Relaxed point defects in Pb2ZrTiO6 (I4mm)

Each is one defect in a periodic cell, named by the atoms that it adds and removes. Nearby atoms may have rearranged, and its site needn't be the most stable one. Unless it was free, the lattice is the bulk crystal's, which may come from another functional.

K in place of one Pb atom (KO36Pb11Ti6Zr6, charge +1), loosely relaxed in r2SCAN:
60
Lattice="8.5179 2.8393 -4.2139 -2.8393 8.5179 -4.2139 2.8393 8.5179 4.2139" pbc="T T T"
O 4.16 10.01 -6.878
Zr 5.748 11.402 -6.708
O 2.797 8.514 -4.792
O 5.753 11.297 -4.713
O 5.697 5.707 -4.514
Pb 5.568 8.817 -4.408
Pb 0.057 8.632 -4.301
Pb 2.691 11.387 -4.318
Pb 8.444 11.445 -4.294
Pb 5.687 14.176 -4.253
Pb 8.451 16.968 -4.293
O -1.444 7.042 -2.689
O 1.358 7.073 -2.675
O 6.97 9.823 -2.65
O -1.242 9.907 -2.661
O 1.427 9.997 -2.711
O 4.269 10.02 -2.735
O 1.449 12.688 -2.671
O 7.119 12.664 -2.66
O 4.373 12.781 -2.685
O 4.32 15.644 -2.718
O 7.09 15.704 -2.679
O 4.414 4.176 -2.637
O 1.4 4.34 -2.624
O 4.378 7.169 -2.617
Zr 8.58 8.473 -2.492
Zr 2.818 2.833 -2.432
O 7.36 4.922 -2.435
Ti -0.045 5.681 -2.357
Ti 5.466 5.682 -2.442
O 7.368 6.434 -2.431
Ti 5.642 11.346 -2.372
Ti -0.019 11.361 -2.388
Zr 2.824 14.195 -2.414
Ti 5.651 17.043 -2.405
Zr 2.822 8.537 -2.349
Zr 8.486 14.198 -2.224
O 0.067 11.335 -0.55
O 5.684 11.337 -0.552
K 0.084 2.844 -0.479
O 2.961 2.802 -0.465
O -0.097 5.661 -0.536
O 5.49 5.689 -0.524
O 8.581 8.586 -0.498
O 2.862 8.54 -0.394
O 2.95 14.174 -0.434
Pb 8.432 11.069 -0.236
Pb 2.923 5.657 -0.069
Pb 5.546 8.486 -0.063
Pb 2.648 11.346 -0.085
Pb 5.362 14.206 -0.135
O 7.104 9.845 1.464
O 1.467 12.797 1.525
O 1.603 4.283 1.565
O 4.152 7.11 1.579
O 1.363 7.172 1.551
O 1.468 9.943 1.554
O 4.217 9.857 1.595
Ti 2.795 8.535 1.856
O 2.739 8.545 3.69
